Relaxed point defects in AlSc2Cu3O6 (P63/mcm)

Each is one defect in a periodic cell, named by the atoms that it adds and removes. Nearby atoms may have rearranged, and its site needn't be the most stable one. Unless it was free, the lattice is the bulk crystal's, which may come from another functional.

One interstitial Al atom (Al9Cu24O48Sc16, charge +3), loosely relaxed in r2SCAN:
97
Lattice="10.7296 0 0 5.3648 9.2921 0 0 0 11.3132" pbc="T T T"
Sc 8.049 1.559 0.029
Al 8.058 4.64 0.023
Al 2.693 4.652 0.023
Sc 13.411 7.733 0.028
Sc 10.723 3.093 0.085
Sc 5.358 6.196 0.086
O 1.919 3.142 0.946
O 7.285 6.149 0.946
O 1.924 0.001 1.021
O 6.959 0 0.997
O 4.415 1.344 1.034
O 9.93 1.386 1.022
O 7.208 3.233 1.028
O 4.334 4.63 1.028
O 9.699 4.662 1.026
O 12.574 6.057 1.029
O 4.566 7.905 1.019
O 9.781 7.944 1.033
Al 8.895 9.288 1.866
Cu 7.004 0.003 2.832
Cu 1.89 3.161 2.792
Cu 7.255 6.128 2.792
Cu 15.251 7.893 2.848
Cu 1.402 0.007 2.861
Cu 9.882 1.4 2.85
Cu 4.733 1.792 2.886
Cu 7.123 3.211 2.857
Cu 4.372 4.547 2.856
Cu 9.738 4.745 2.855
Cu 12.486 6.078 2.859
Cu 10.109 7.5 2.888
O 12.58 3.219 4.625
O 7.215 6.076 4.623
O 1.612 0.002 4.661
O 7.005 0.002 4.656
O 9.89 1.425 4.666
O 4.561 1.458 4.669
O 7.205 3.223 4.677
O 4.328 4.634 4.673
O 9.692 4.66 4.672
O 12.569 6.073 4.679
O 9.929 7.837 4.671
O 15.256 7.872 4.664
Sc 8.037 7.734 5.648
Al 5.373 0.002 5.65
Al 10.707 0.002 5.679
Sc 2.671 1.562 5.65
Sc 8.042 1.554 5.682
Sc 5.369 3.112 5.745
Sc 10.723 3.103 5.654
Al 13.402 4.644 5.652
Al 8.038 4.651 5.65
Sc 5.357 6.195 5.653
Sc 10.732 6.18 5.747
Sc 13.409 7.741 5.682
O 3.718 0.001 6.606
O 11.545 1.427 6.644
O 3.48 3.218 6.64
O 8.843 6.077 6.639
O 6.182 7.869 6.644
O 9.075 0.002 6.669
O 6.188 1.416 6.672
O 8.866 3.23 6.669
O 11.772 4.622 6.676
O 6.406 4.674 6.673
O 3.502 6.066 6.669
O 11.553 7.88 6.671
Cu 3.758 0.001 8.425
Cu 8.903 6.02 8.45
Cu 9.017 0.001 8.494
Cu 11.49 1.429 8.465
Cu 6.209 1.463 8.495
Cu 8.879 3.199 8.512
Cu 3.539 3.273 8.451
Cu 11.75 4.637 8.51
Cu 6.386 4.656 8.508
Cu 14.243 6.095 8.512
Cu 11.574 7.831 8.494
Cu 6.126 7.865 8.465
O 3.78 0.001 10.262
O 9.022 0 10.331
O 11.481 1.393 10.309
O 6.176 1.457 10.339
O 3.565 3.297 10.277
O 8.931 5.995 10.275
O 11.541 7.836 10.337
O 6.117 7.9 10.31
O 8.875 3.207 10.363
O 11.766 4.624 10.354
O 6.403 4.668 10.352
O 14.241 6.086 10.364
Sc 2.647 1.635 10.939
Sc 8.012 7.656 10.938
Al 5.439 -0.001 11.192
Al 10.647 0.001 11.264
Sc 5.391 3.143 11.3
Sc 10.757 6.151 11.3

One interstitial Al atom (Al9Cu24O48Sc16, charge +2, atomic moments summing to 0.7 μB), loosely relaxed in r2SCAN:
97
Lattice="10.7296 0 0 5.3648 9.2921 0 0 0 11.3132" pbc="T T T"
Sc 8.055 1.555 0.035
Sc 5.382 3.123 0.013
Al 8.054 4.639 0.019
Al 2.69 4.654 0.019
Sc 10.747 6.173 0.014
Sc 13.417 7.737 0.035
Sc 10.727 3.099 0.078
Sc 5.362 6.19 0.078
O 1.918 3.149 0.941
O 7.283 6.143 0.941
O 1.891 0.001 0.953
O 6.964 0.001 1
O 4.422 1.343 0.993
O 9.936 1.392 1.023
O 7.214 3.23 1.031
O 4.33 4.633 1.028
O 9.695 4.66 1.025
O 12.579 6.059 1.032
O 4.572 7.899 1.021
O 9.786 7.951 0.995
Al 3.503 0.001 1.908
Cu 1.347 0.005 2.849
Cu 6.992 0.002 2.835
Cu 1.892 3.153 2.79
Cu 7.254 6.138 2.79
Cu 9.881 1.407 2.854
Cu 4.76 1.829 2.88
Cu 7.13 3.206 2.862
Cu 4.367 4.547 2.859
Cu 9.732 4.748 2.856
Cu 12.49 6.081 2.863
Cu 10.133 7.471 2.882
Cu 15.249 7.884 2.852
O 12.572 3.228 4.625
O 7.206 6.067 4.625
O 1.574 0.001 4.678
O 7.011 0.001 4.662
O 9.882 1.429 4.674
O 4.588 1.475 4.689
O 7.208 3.223 4.687
O 4.327 4.635 4.679
O 9.691 4.66 4.676
O 12.572 6.07 4.687
O 9.954 7.819 4.692
O 15.247 7.867 4.672
Sc 2.676 1.549 5.596
Sc 8.04 7.745 5.597
Al 5.377 0.001 5.651
Al 10.707 0 5.69
Sc 8.042 1.554 5.686
Sc 5.363 3.104 5.75
Sc 10.719 3.102 5.661
Al 13.402 4.643 5.656
Al 8.038 4.651 5.655
Sc 5.353 6.196 5.66
Sc 10.727 6.186 5.75
Sc 13.409 7.739 5.683
O 3.711 0.001 6.582
O 11.55 1.437 6.642
O 3.468 3.209 6.637
O 8.832 6.085 6.636
O 6.186 7.858 6.645
O 9.076 0.001 6.678
O 6.199 1.414 6.683
O 8.865 3.231 6.676
O 11.771 4.62 6.679
O 6.405 4.674 6.676
O 3.5 6.063 6.676
O 11.565 7.879 6.681
Cu 3.746 0.001 8.394
Cu 3.528 3.268 8.45
Cu 8.892 6.024 8.449
Cu 9.025 -0.001 8.506
Cu 11.497 1.445 8.459
Cu 6.229 1.459 8.503
Cu 8.879 3.199 8.516
Cu 11.748 4.641 8.513
Cu 6.383 4.655 8.51
Cu 14.242 6.095 8.516
Cu 6.132 7.847 8.461
Cu 11.597 7.833 8.502
O 3.78 0.001 10.22
O 9.038 -0.001 10.342
O 11.478 1.408 10.297
O 6.191 1.454 10.342
O 3.565 3.298 10.276
O 8.931 5.996 10.276
O 11.555 7.839 10.34
O 6.114 7.885 10.3
O 8.875 3.207 10.364
O 11.761 4.64 10.356
O 6.397 4.654 10.353
O 14.24 6.087 10.364
Sc 2.651 1.618 10.947
Sc 8.017 7.674 10.947
Al 5.423 0 11.198
Al 10.678 0.001 11.276

O in place of one Cu atom (Al8Cu23O49Sc16, charge -1), loosely relaxed in r2SCAN:
96
Lattice="10.7296 0 0 5.3648 9.2921 0 0 0 11.3132" pbc="T T T"
Al 16.055 9.278 0.004
Sc 5.385 3.093 0.098
Sc 10.747 3.083 0.128
Sc 13.418 7.725 0.085
Sc 8.049 7.746 0.247
O 7.03 0.031 0.973
O 1.582 0.183 1.02
O 4.528 1.398 0.992
O 9.843 1.404 0.999
O 1.918 3.214 0.991
O 7.271 3.168 0.98
O 4.338 4.67 0.998
O 9.712 4.666 0.995
O 7.19 5.942 0.987
O 12.569 6.045 0.983
O 4.563 7.847 1
O 10.027 7.823 0.986
O 7.355 8.443 2.028
Cu 7.035 0.055 2.81
Cu 4.578 1.446 2.823
Cu 9.778 1.439 2.834
Cu 7.255 3.178 2.822
Cu 12.617 3.272 2.824
Cu 4.35 4.704 2.833
Cu 9.708 4.7 2.831
Cu 7.141 5.99 2.824
Cu 12.527 6.08 2.821
Cu 4.559 7.828 2.836
Cu 10.029 7.819 2.826
O 7.005 0.047 4.648
O 4.525 1.433 4.654
O 9.879 1.445 4.663
O 7.233 3.231 4.659
O 12.595 3.243 4.657
O 4.316 4.691 4.666
O 9.679 4.696 4.666
O 7.192 6.076 4.659
O 12.553 6.079 4.659
O 4.566 7.871 4.668
O 9.925 7.88 4.66
O 1.64 0.055 4.765
Sc 8.01 7.806 5.546
Sc 5.345 3.112 5.597
Sc 10.723 3.122 5.601
Sc 13.412 7.766 5.566
Al 0.024 0.025 5.661
Al 5.358 0.021 5.655
Sc 2.645 1.531 5.668
Sc 8.044 1.571 5.703
Al 8.035 4.678 5.66
Al 13.397 4.665 5.66
Sc 5.363 6.221 5.723
Sc 10.7 6.227 5.722
O 6.168 1.455 6.648
O 3.511 3.254 6.644
O 8.873 3.258 6.65
O 6.389 4.636 6.648
O 14.199 6.106 6.648
O 11.578 7.902 6.637
O 14.447 9.289 6.637
O 11.495 1.5 6.695
O 11.752 4.657 6.655
O 8.832 6.11 6.666
O 6.179 7.868 6.7
O 9.096 9.29 6.663
Cu 6.151 1.468 8.478
Cu 11.516 1.476 8.522
Cu 3.557 3.247 8.472
Cu 8.921 3.245 8.48
Cu 6.373 4.593 8.476
Cu 11.751 4.608 8.487
Cu 8.823 6.139 8.505
Cu 14.209 6.118 8.482
Cu 6.244 7.86 8.53
Cu 11.614 7.882 8.464
Cu 9.076 9.235 8.502
Cu 14.441 9.244 8.466
O 6.157 1.433 10.31
O 3.557 3.243 10.307
O 8.924 3.233 10.313
O 6.401 4.583 10.302
O 11.779 4.592 10.318
O 8.836 6.09 10.343
O 14.226 6.078 10.316
O 11.609 7.877 10.291
O 9.09 9.238 10.343
O 14.455 9.244 10.301
O 11.536 1.42 10.361
O 6.236 7.882 10.374
Sc 8.055 1.54 11.202
Sc 2.73 1.564 11.196
Sc 5.391 6.183 11.247
Sc 10.729 6.19 11.199
Al 2.697 4.646 11.311
Al 8.061 4.627 11.301
Al 10.745 9.272 11.304

O in place of one Cu atom (Al8Cu23O49Sc16, charge -3), relaxed in r2SCAN:
96
Lattice="10.7296 0 0 5.3648 9.2921 0 0 0 11.3132" pbc="T T T"
Al 0.026 0.027 0.006
Sc 5.331 3.112 0.121
Sc 10.731 3.129 0.147
Sc 13.416 7.748 0.134
Sc 8.011 7.796 0.733
O 7.04 0.078 0.966
O 1.583 0.181 0.973
O 4.517 1.412 0.999
O 9.834 1.438 0.988
O 1.893 3.235 0.999
O 7.253 3.182 0.964
O 4.313 4.712 0.979
O 9.669 4.727 0.982
O 7.074 5.925 0.962
O 12.535 6.063 0.975
O 4.578 7.849 0.993
O 10.106 7.86 0.961
Cu 7.031 0.051 2.813
Cu 4.575 1.443 2.828
Cu 9.773 1.442 2.819
Cu 7.224 3.197 2.811
Cu 1.901 3.271 2.831
Cu 9.705 4.723 2.817
Cu 4.393 4.759 2.824
Cu 6.941 5.827 2.814
Cu 12.473 6.113 2.821
O 8.092 7.671 2.776
Cu 4.541 7.796 2.824
Cu 10.255 7.792 2.813
O 9.851 1.434 4.65
O 7.034 0.07 4.661
O 1.581 0.175 4.695
O 4.51 1.407 4.657
O 1.902 3.226 4.661
O 7.249 3.192 4.66
O 4.315 4.716 4.669
O 9.673 4.727 4.652
O 7.083 5.936 4.673
O 12.534 6.062 4.667
O 4.589 7.848 4.654
Sc 8.014 7.799 4.744
O 10.096 7.87 4.673
Sc 5.332 3.116 5.521
Sc 10.735 3.129 5.5
Sc 13.418 7.747 5.509
Al 13.403 4.66 5.649
Al 0.022 0.02 5.665
Al 5.371 0.016 5.69
Sc 8.052 1.564 5.747
Al 8.03 4.664 5.678
Sc 2.66 1.475 5.794
Sc 10.662 6.245 5.839
Sc 5.402 6.24 5.852
O 6.162 1.474 6.644
O 8.907 3.256 6.638
O 11.753 4.627 6.648
O 8.801 6.081 6.65
O 14.443 9.269 6.64
O 11.464 1.526 6.671
O 3.526 3.256 6.653
O 6.377 4.563 6.668
O 14.183 6.104 6.652
O 6.172 7.919 6.675
O 11.643 7.914 6.667
O 9.131 9.281 6.662
Cu 6.119 1.498 8.472
Cu 11.437 1.576 8.485
Cu 3.553 3.257 8.483
Cu 8.961 3.265 8.47
Cu 6.349 4.523 8.475
Cu 11.74 4.574 8.478
Cu 14.155 6.132 8.479
Cu 8.741 6.204 8.492
Cu 6.306 7.909 8.508
Cu 11.683 7.916 8.476
Cu 9.056 9.175 8.506
Cu 14.45 9.232 8.475
O 6.142 1.464 10.301
O 11.465 1.528 10.299
O 3.518 3.253 10.315
O 8.909 3.271 10.304
O 6.368 4.56 10.281
O 11.753 4.623 10.309
O 8.783 6.125 10.344
O 14.18 6.103 10.307
O 6.232 7.914 10.349
O 11.645 7.919 10.284
O 14.462 9.259 10.311
O 9.087 9.242 10.357
Sc 5.392 6.228 11.121
Sc 10.675 6.245 11.119
Sc 2.648 1.49 11.212
Sc 8.05 1.564 11.172
Al 5.369 0.014 11.278
Al 8.021 4.663 11.277
Al 13.4 4.659 11.312

O in place of one Cu atom (Al8Cu23O49Sc16, charge -2, atomic moments summing to 1 μB), relaxed in r2SCAN:
96
Lattice="10.7296 0 0 5.3648 9.2921 0 0 0 11.3132" pbc="T T T"
Al 0.034 0.02 0.007
Al 13.399 4.656 -0.001
Sc 5.333 3.115 0.108
Sc 10.729 3.126 0.137
Sc 13.416 7.751 0.129
Sc 8.021 7.781 0.654
O 1.604 0.141 0.984
O 7.034 0.075 0.982
O 4.518 1.416 0.994
O 9.845 1.434 0.992
O 1.891 3.23 0.994
O 7.252 3.195 0.981
O 4.315 4.714 0.982
O 9.672 4.732 0.983
O 7.066 5.944 0.97
O 12.528 6.065 0.983
O 4.58 7.844 0.99
O 10.091 7.876 0.972
Cu 7.025 0.072 2.82
Cu 4.576 1.454 2.822
Cu 9.782 1.453 2.822
Cu 7.24 3.182 2.819
Cu 12.605 3.264 2.823
Cu 9.721 4.698 2.819
Cu 4.371 4.764 2.822
Cu 6.983 5.903 2.822
Cu 12.497 6.089 2.821
O 8.204 7.485 2.825
Cu 4.535 7.798 2.822
Cu 10.165 7.859 2.822
O 1.603 0.143 4.668
O 7.032 0.076 4.661
O 4.516 1.418 4.651
O 9.847 1.437 4.652
O 1.89 3.231 4.653
O 7.249 3.197 4.659
O 4.313 4.717 4.663
O 9.67 4.732 4.656
O 7.061 5.944 4.674
O 12.528 6.068 4.66
O 4.581 7.847 4.654
O 10.092 7.88 4.673
Sc 8.021 7.779 4.973
Sc 5.33 3.117 5.537
Sc 10.729 3.129 5.511
Sc 13.417 7.753 5.516
Al 0.032 0.021 5.642
Al 13.397 4.659 5.646
Al 5.369 0.023 5.688
Al 8.023 4.667 5.673
Sc 2.651 1.489 5.751
Sc 8.054 1.567 5.766
Sc 10.678 6.241 5.838
Sc 5.379 6.232 5.857
O 3.52 3.255 6.646
O 8.901 3.272 6.645
O 11.75 4.629 6.648
O 8.776 6.141 6.612
O 6.23 7.911 6.634
O 9.091 9.245 6.622
O 14.457 9.263 6.641
O 6.153 1.47 6.65
O 11.473 1.516 6.661
O 6.377 4.57 6.67
O 14.17 6.105 6.651
O 11.635 7.919 6.667
Cu 6.13 1.497 8.478
Cu 11.456 1.554 8.481
Cu 3.547 3.256 8.479
Cu 8.94 3.266 8.477
Cu 6.366 4.532 8.479
Cu 11.747 4.579 8.478
Cu 14.137 6.131 8.479
Cu 8.717 6.242 8.475
Cu 6.339 7.909 8.48
Cu 11.675 7.915 8.478
Cu 9.033 9.157 8.48
Cu 14.454 9.235 8.477
O 6.151 1.466 10.306
O 11.474 1.514 10.301
O 3.52 3.252 10.314
O 8.903 3.272 10.311
O 6.377 4.569 10.288
O 11.75 4.626 10.31
O 8.777 6.144 10.342
O 14.172 6.103 10.308
O 6.237 7.909 10.329
O 11.636 7.919 10.29
O 9.085 9.237 10.341
O 14.461 9.26 10.315
Sc 5.38 6.229 11.104
Sc 10.682 6.241 11.117
Sc 2.65 1.487 11.215
Sc 8.055 1.565 11.185
Al 5.369 0.02 11.272
Al 8.024 4.667 11.283

O in place of one Sc atom (Al8Cu24O49Sc15, charge -1, atomic moments summing to 2.1 μB), loosely relaxed in r2SCAN:
96
Lattice="10.7296 0 0 5.3648 9.2921 0 0 0 11.3132" pbc="T T T"
Al 5.396 0.002 0.012
Sc 2.543 1.647 0.032
Sc 5.39 3.052 0.012
Al 2.69 4.636 0.012
Sc 10.755 5.999 0.009
Sc 5.357 6.205 0.048
Sc 13.388 7.743 0.033
Sc 8.106 7.794 0.01
Al 5.391 9.271 0.012
Al 8.014 4.751 0.113
O 7.056 0.049 0.985
O 4.553 1.417 1.004
O 7.244 3.239 1.011
O 4.385 4.636 1.022
O 9.572 4.738 1.039
O 7.202 6.144 1.044
O 12.622 6.077 1.047
O 4.543 7.821 1.034
O 9.958 7.852 1.013
O 9.883 1.219 1.065
O 2.026 3.278 1.064
O 7.043 9.26 1.051
Cu 7.052 0.022 2.809
Cu 9.878 1.294 2.836
Cu 4.537 1.448 2.829
Cu 7.189 3.221 2.824
Cu 1.952 3.256 2.839
Cu 4.341 4.617 2.844
Cu 9.649 4.702 2.823
Cu 9.908 7.848 2.836
Cu 12.607 6.097 2.861
Cu 7.227 6.151 2.863
Cu 15.252 7.86 2.854
Cu 7.043 9.245 2.862
O 4.541 1.436 4.674
O 9.92 1.43 4.663
O 12.589 3.236 4.674
O 7.188 3.25 4.655
O 4.323 4.656 4.685
O 9.686 4.663 4.656
O 7.22 6.098 4.694
O 12.595 6.089 4.697
O 9.887 7.881 4.681
O 15.258 7.883 4.694
O 7.008 9.287 4.698
O 12.361 9.275 4.653
Sc 8.037 1.548 5.571
Sc 10.731 3.109 5.641
Al 8.037 4.667 5.637
Sc 10.722 6.206 5.649
Al 5.358 0.007 5.666
Al 10.722 0.015 5.68
Sc 2.675 1.558 5.657
Sc 5.353 3.102 5.687
Al 13.406 4.655 5.675
Sc 5.354 6.212 5.657
Sc 8.044 7.759 5.716
Sc 13.403 7.757 5.709
O 6.207 1.429 6.65
O 8.849 3.226 6.581
O 3.722 0.026 6.678
O 9.069 0.038 6.658
O 11.54 1.447 6.657
O 3.496 3.227 6.664
O 6.396 4.665 6.672
O 11.754 4.65 6.65
O 8.87 6.069 6.67
O 14.235 6.074 6.679
O 6.169 7.879 6.684
O 11.536 7.876 6.672
Cu 8.536 3.338 8.355
Cu 3.713 0.044 8.521
Cu 0.892 1.311 8.487
Cu 6.233 1.428 8.492
Cu 3.535 3.216 8.498
Cu 6.357 4.708 8.516
Cu 11.854 4.745 8.481
Cu 3.517 6.091 8.522
Cu 8.845 6.125 8.506
Cu 6.201 7.843 8.524
Cu 11.559 7.844 8.518
Cu 14.432 9.216 8.49
O 9.717 2.619 10.029
O 8.436 3.409 10.138
O 3.751 0.038 10.34
O 0.944 1.168 10.256
O 6.255 1.416 10.313
O 3.56 3.227 10.31
O 6.373 4.69 10.348
O 11.927 4.788 10.254
O 3.557 6.087 10.345
O 8.851 6.107 10.323
O 6.22 7.799 10.347
O 11.547 7.848 10.34
O 14.466 9.179 10.303
Sc 8.266 1.611 11.281

O in place of one Sc atom (Al8Cu24O49Sc15, charge -3), loosely relaxed in r2SCAN:
96
Lattice="10.7296 0 0 5.3648 9.2921 0 0 0 11.3132" pbc="T T T"
Sc 2.547 1.639 0.04
Sc 5.403 3.046 0.007
Al 2.695 4.629 0.016
Sc 5.36 6.189 0.034
Sc 8.113 7.785 0.007
Sc 13.396 7.751 0.046
Al 5.402 9.258 0.024
Al 10.772 9.289 0.014
Al 8.021 4.735 0.078
O 7.052 0.034 0.994
O 4.562 1.412 1.01
O 7.253 3.234 0.998
O 4.393 4.629 1.022
O 9.575 4.73 1.016
O 7.21 6.129 1.032
O 12.619 6.07 1.042
O 4.551 7.791 1.037
O 9.962 7.842 1.009
O 9.888 1.162 1.099
O 2.034 3.269 1.065
O 7.058 9.241 1.059
Cu 7.045 0.024 2.816
Cu 4.532 1.446 2.835
Cu 1.929 3.244 2.846
Cu 7.201 3.21 2.811
Cu 4.35 4.64 2.846
Cu 9.671 4.694 2.804
Cu 9.913 7.847 2.833
Cu 9.887 1.324 2.861
Cu 7.212 6.143 2.853
Cu 12.59 6.093 2.857
Cu 4.534 7.847 2.859
Cu 7.041 9.261 2.872
O 7.182 3.247 4.643
O 9.686 4.69 4.641
O 1.637 0.02 4.709
O 4.519 1.436 4.683
O 9.906 1.426 4.685
O 1.867 3.233 4.683
O 4.312 4.674 4.688
O 7.202 6.104 4.687
O 12.581 6.092 4.694
O 9.892 7.885 4.681
O 15.26 7.886 4.702
O 12.357 9.29 4.663
Sc 8.033 1.561 5.609
Sc 10.722 3.117 5.607
Al 8.029 4.673 5.619
Al 5.353 0.015 5.667
Al 10.716 0.023 5.692
Sc 2.665 1.57 5.711
Sc 5.346 3.115 5.656
Al 13.399 4.662 5.674
Sc 5.343 6.216 5.691
Sc 10.716 6.209 5.673
Sc 8.038 7.767 5.682
Sc 13.399 7.76 5.692
O 8.855 3.244 6.54
O 6.185 1.442 6.646
O 11.745 4.647 6.639
O 6.385 4.664 6.648
O 8.852 6.081 6.646
O 3.719 0.017 6.674
O 9.059 0.031 6.661
O 11.523 1.465 6.663
O 3.502 3.245 6.666
O 14.215 6.084 6.676
O 6.175 7.89 6.678
O 11.537 7.885 6.669
Cu 8.543 3.319 8.31
Cu 3.712 0.034 8.522
Cu 0.881 1.354 8.501
Cu 6.242 1.446 8.495
Cu 3.535 3.223 8.503
Cu 6.339 4.702 8.505
Cu 11.83 4.708 8.475
Cu 3.517 6.093 8.523
Cu 8.833 6.114 8.486
Cu 6.205 7.845 8.523
Cu 11.564 7.845 8.518
Cu 14.434 9.228 8.498
O 8.439 3.415 10.104
O 9.753 2.629 10.153
O 3.761 0.032 10.345
O 0.957 1.154 10.277
O 6.261 1.411 10.321
O 3.564 3.217 10.317
O 6.36 4.682 10.344
O 11.94 4.786 10.253
O 8.853 6.111 10.307
O 11.556 7.843 10.342
O 14.479 9.173 10.314
O 3.553 6.09 10.35
O 6.228 7.79 10.35
Sc 8.317 1.637 11.271
Sc 10.755 5.988 11.303

O in place of one Sc atom (Al8Cu24O49Sc15, charge -2, atomic moments summing to 1 μB), loosely relaxed in r2SCAN:
96
Lattice="10.7296 0 0 5.3648 9.2921 0 0 0 11.3132" pbc="T T T"
Sc 2.54 1.644 0.03
Sc 5.391 3.053 0.021
Al 2.689 4.631 0.014
Sc 10.753 5.991 0.004
Sc 5.359 6.202 0.042
Sc 13.391 7.744 0.034
Sc 8.108 7.792 0.021
Al 5.393 9.271 0.01
Al 10.763 9.29 0.01
Al 8.018 4.747 0.11
O 7.055 0.046 0.984
O 4.556 1.413 1.005
O 7.249 3.234 1.006
O 4.391 4.637 1.02
O 9.574 4.734 1.034
O 7.202 6.138 1.043
O 12.621 6.074 1.043
O 4.547 7.816 1.033
O 9.961 7.848 1.011
O 9.881 1.211 1.068
O 2.036 3.27 1.065
O 7.043 9.257 1.051
Cu 7.046 0.032 2.81
Cu 9.88 1.305 2.838
Cu 4.532 1.445 2.83
Cu 1.938 3.248 2.844
Cu 7.199 3.214 2.82
Cu 4.348 4.637 2.845
Cu 9.666 4.701 2.822
Cu 9.915 7.844 2.836
Cu 7.212 6.147 2.863
Cu 12.592 6.093 2.859
Cu 4.535 7.855 2.855
Cu 7.041 9.265 2.865
O 1.641 0.01 4.702
O 4.53 1.433 4.677
O 9.912 1.427 4.666
O 1.869 3.232 4.68
O 7.195 3.247 4.653
O 4.321 4.668 4.687
O 9.686 4.676 4.658
O 7.208 6.096 4.695
O 12.585 6.086 4.695
O 9.897 7.878 4.683
O 15.266 7.881 4.696
O 12.36 9.286 4.658
Sc 8.038 1.552 5.594
Sc 10.731 3.113 5.611
Al 8.036 4.669 5.633
Al 5.356 0.009 5.667
Al 10.721 0.019 5.683
Sc 2.673 1.562 5.694
Sc 5.351 3.109 5.654
Al 13.405 4.658 5.676
Sc 5.348 6.212 5.685
Sc 10.721 6.205 5.674
Sc 8.045 7.763 5.682
Sc 13.404 7.754 5.689
O 6.196 1.438 6.646
O 8.856 3.234 6.575
O 11.751 4.641 6.646
O 3.721 0.016 6.677
O 9.064 0.03 6.653
O 11.529 1.458 6.655
O 3.507 3.237 6.665
O 6.395 4.657 6.669
O 8.857 6.077 6.666
O 14.224 6.08 6.679
O 6.177 7.886 6.679
O 11.543 7.881 6.67
Cu 8.548 3.341 8.35
Cu 3.706 0.025 8.522
Cu 0.888 1.331 8.487
Cu 6.23 1.429 8.49
Cu 3.544 3.226 8.499
Cu 6.357 4.704 8.515
Cu 11.834 4.708 8.479
Cu 8.837 6.13 8.503
Cu 14.245 6.092 8.524
Cu 6.208 7.848 8.522
Cu 11.566 7.845 8.518
Cu 14.421 9.205 8.486
O 9.731 2.622 10.059
O 8.442 3.408 10.133
O 3.751 0.034 10.344
O 0.941 1.17 10.26
O 6.252 1.417 10.313
O 3.565 3.224 10.312
O 6.375 4.685 10.347
O 11.93 4.788 10.255
O 8.848 6.109 10.321
O 6.223 7.799 10.347
O 11.549 7.846 10.341
O 14.467 9.178 10.302
O 3.557 6.09 10.35
Sc 8.27 1.608 11.277

O in place of one Al atom (Al7Cu24O49Sc16, charge -1), loosely relaxed in r2SCAN:
96
Lattice="10.7296 0 0 5.3648 9.2921 0 0 0 11.3132" pbc="T T T"
Sc 2.634 1.523 0.018
Sc 5.366 3.081 0.008
Al 2.692 4.647 0.009
Al 8.056 4.639 0.008
Sc 10.73 6.209 0.007
Sc 7.997 7.763 0.017
Sc 8.111 1.531 0.072
Sc 13.48 7.755 0.08
O 4.569 1.423 1.013
O 7.211 3.234 1.016
O 12.599 3.242 1.025
O 4.321 4.587 1.004
O 9.686 4.697 1.003
O 7.239 6.043 1.023
O 12.573 6.051 1.015
O 9.929 7.863 1.015
O 12.345 9.29 1.015
O 7.308 9.289 1.117
O 9.764 1.875 1.211
O 4.398 7.403 1.214
Cu 4.52 1.406 2.83
Cu 1.869 3.236 2.841
Cu 7.255 3.229 2.83
Cu 9.705 4.598 2.824
Cu 4.342 4.677 2.825
Cu 7.238 6.054 2.839
Cu 12.621 6.071 2.828
Cu 9.877 7.892 2.831
Cu 12.326 9.287 2.827
Cu 9.845 1.806 2.942
Cu 4.474 7.513 2.942
Cu 7.261 9.291 2.879
O 1.687 0.004 4.685
O 7.01 0.003 4.655
O 4.567 1.431 4.669
O 9.958 1.46 4.702
O 1.879 3.233 4.678
O 7.234 3.241 4.663
O 9.714 4.645 4.67
O 4.35 4.65 4.671
O 7.244 6.066 4.675
O 12.601 6.059 4.66
O 4.594 7.847 4.704
O 9.933 7.869 4.669
Al 0.047 0.004 5.634
Sc 8.062 1.564 5.607
Sc 13.43 7.734 5.611
Al 5.386 0.004 5.667
Sc 2.712 1.56 5.657
Sc 5.38 3.101 5.671
Sc 10.755 3.111 5.715
Al 2.705 4.648 5.662
Al 8.068 4.651 5.661
Sc 5.387 6.188 5.703
Sc 10.746 6.196 5.663
Sc 8.078 7.739 5.655
O 9.12 0.008 6.517
O 0.861 1.418 6.632
O 6.227 7.877 6.63
O 11.581 7.87 6.648
O 3.75 0.004 6.652
O 6.217 1.429 6.65
O 3.526 3.23 6.663
O 8.873 3.224 6.652
O 6.43 4.64 6.664
O 11.796 4.665 6.666
O 3.511 6.075 6.652
O 8.893 6.068 6.658
Cu 14.141 9.28 8.248
Cu 0.974 1.581 8.438
Cu 6.35 7.689 8.432
Cu 6.18 1.447 8.494
Cu 3.508 3.219 8.501
Cu 8.846 3.227 8.486
Cu 6.431 4.634 8.5
Cu 11.803 4.66 8.503
Cu 8.861 6.088 8.498
Cu 14.22 6.075 8.486
Cu 11.548 7.851 8.493
Cu 9.102 9.289 8.488
O 13.656 9.282 9.934
O 1.004 1.711 10.193
O 6.367 7.572 10.189
O 6.13 1.441 10.315
O 8.859 3.211 10.3
O 3.533 3.254 10.315
O 6.426 4.591 10.315
O 11.789 4.694 10.319
O 8.897 6.035 10.312
O 14.227 6.078 10.3
O 11.495 7.846 10.315
O 9.087 9.289 10.303
O 9.455 0.003 10.862
Sc 10.747 3.069 11.277
Sc 5.383 6.213 11.279
Al 10.719 9.288 11.304
